Relaxed structures from a DFT study of the aqueous cleavage of the Si-C bond of SiF3-CH(SiH3)2 (a cluster model of SiC or SiCO) by acid hydrolysis with H3O⁺; 3 further explicit waters

They can include metastable forms and fragments. Learned potentials proposed many of the starting structures.

The reactants' complex (1 C, 3 F, 16 H, 4 O and 3 Si atoms, charge +1, singlet), relaxed in B3LYP-D4 in a continuum of water:
27
pbc="F F F"
F 3.215 -0.669 -1.476
Si 1.977 -1.022 -0.521
F 1.099 -2.052 -1.375
F 2.636 -1.86 0.665
C 1.075 0.475 -0.033
Si 1.633 1.252 1.604
Si 0.953 1.779 -1.407
O -1.691 -1.181 -2.253
O -2.316 1.375 1.092
O -2.306 -1.061 0.245
O -0.299 -2.175 1.41
H 0.036 0.148 0.144
H 3.107 1.417 1.61
H 0.996 2.585 1.737
H 1.226 0.39 2.738
H 2.19 2.596 -1.443
H 0.757 1.13 -2.726
H -0.209 2.649 -1.105
H -2.069 -1.075 -0.752
H -0.773 -1.492 -2.316
H -1.694 -0.315 -2.694
H -3.202 1.699 1.321
H -1.976 2.011 0.441
H -2.328 -0.086 0.554
H -1.539 -1.523 0.74
H -0.139 -1.854 2.312
H -0.358 -3.141 1.49

The products' complex (1 C, 3 F, 16 H, 4 O and 3 Si atoms, charge +1, singlet), relaxed in B3LYP-D4 in a continuum of water:
27
pbc="F F F"
F 3.914 -0.207 -0.64
Si 2.698 0.049 -1.622
F 2.414 1.61 -1.638
F 3.205 -0.313 -3.082
C -0.424 1.799 0.554
Si 0.752 1.197 1.879
Si -2.24 1.817 0.999
O -1.654 -2.191 0.082
O 1.457 -0.823 -1.152
O -1.017 -0.794 -2.035
O 0.673 -2.657 0.787
H -0.122 2.819 0.259
H 0.361 -0.15 2.368
H 0.749 2.124 3.041
H 2.144 1.113 1.364
H -2.706 0.444 1.336
H -3.064 2.316 -0.133
H -2.495 2.686 2.179
H -1.522 -1.621 -0.745
H -0.301 1.159 -0.335
H -2.127 -1.648 0.74
H 0.536 -0.771 -1.552
H 1.167 -2.036 0.206
H -1.412 0.09 -2.129
H -1.173 -1.247 -2.881
H -0.664 -2.404 0.455
H 0.851 -2.361 1.696

An intermediate (1 C, 3 F, 16 H, 4 O and 3 Si atoms, charge +1, singlet), relaxed in B3LYP-D4 in a continuum of water:
27
pbc="F F F"
F 0.589 -1.355 -0.404
Si 0.59 -1.332 1.373
F 1.399 -2.753 1.303
F 0.452 -1.476 3.06
C 1.538 0.274 1.424
Si 0.391 1.757 1.301
Si 2.97 0.405 0.216
O -2.36 0.906 -1.887
O -0.029 0.009 -2.428
O -1.104 -1.371 1.242
O -2.704 -1.38 -0.632
H 1.978 0.357 2.434
H 1.176 3.019 1.345
H -0.377 1.742 0.031
H -0.575 1.771 2.43
H 3.942 1.415 0.711
H 2.515 0.845 -1.129
H 3.688 -0.887 0.063
H -0.945 0.447 -2.265
H -2.955 1.134 -2.622
H -2.346 1.677 -1.292
H 0.64 0.714 -2.524
H 0.21 -0.531 -1.601
H -1.581 -1.418 2.085
H -1.975 -1.385 0.156
H -2.48 -2.083 -1.27
H -2.647 -0.499 -1.12
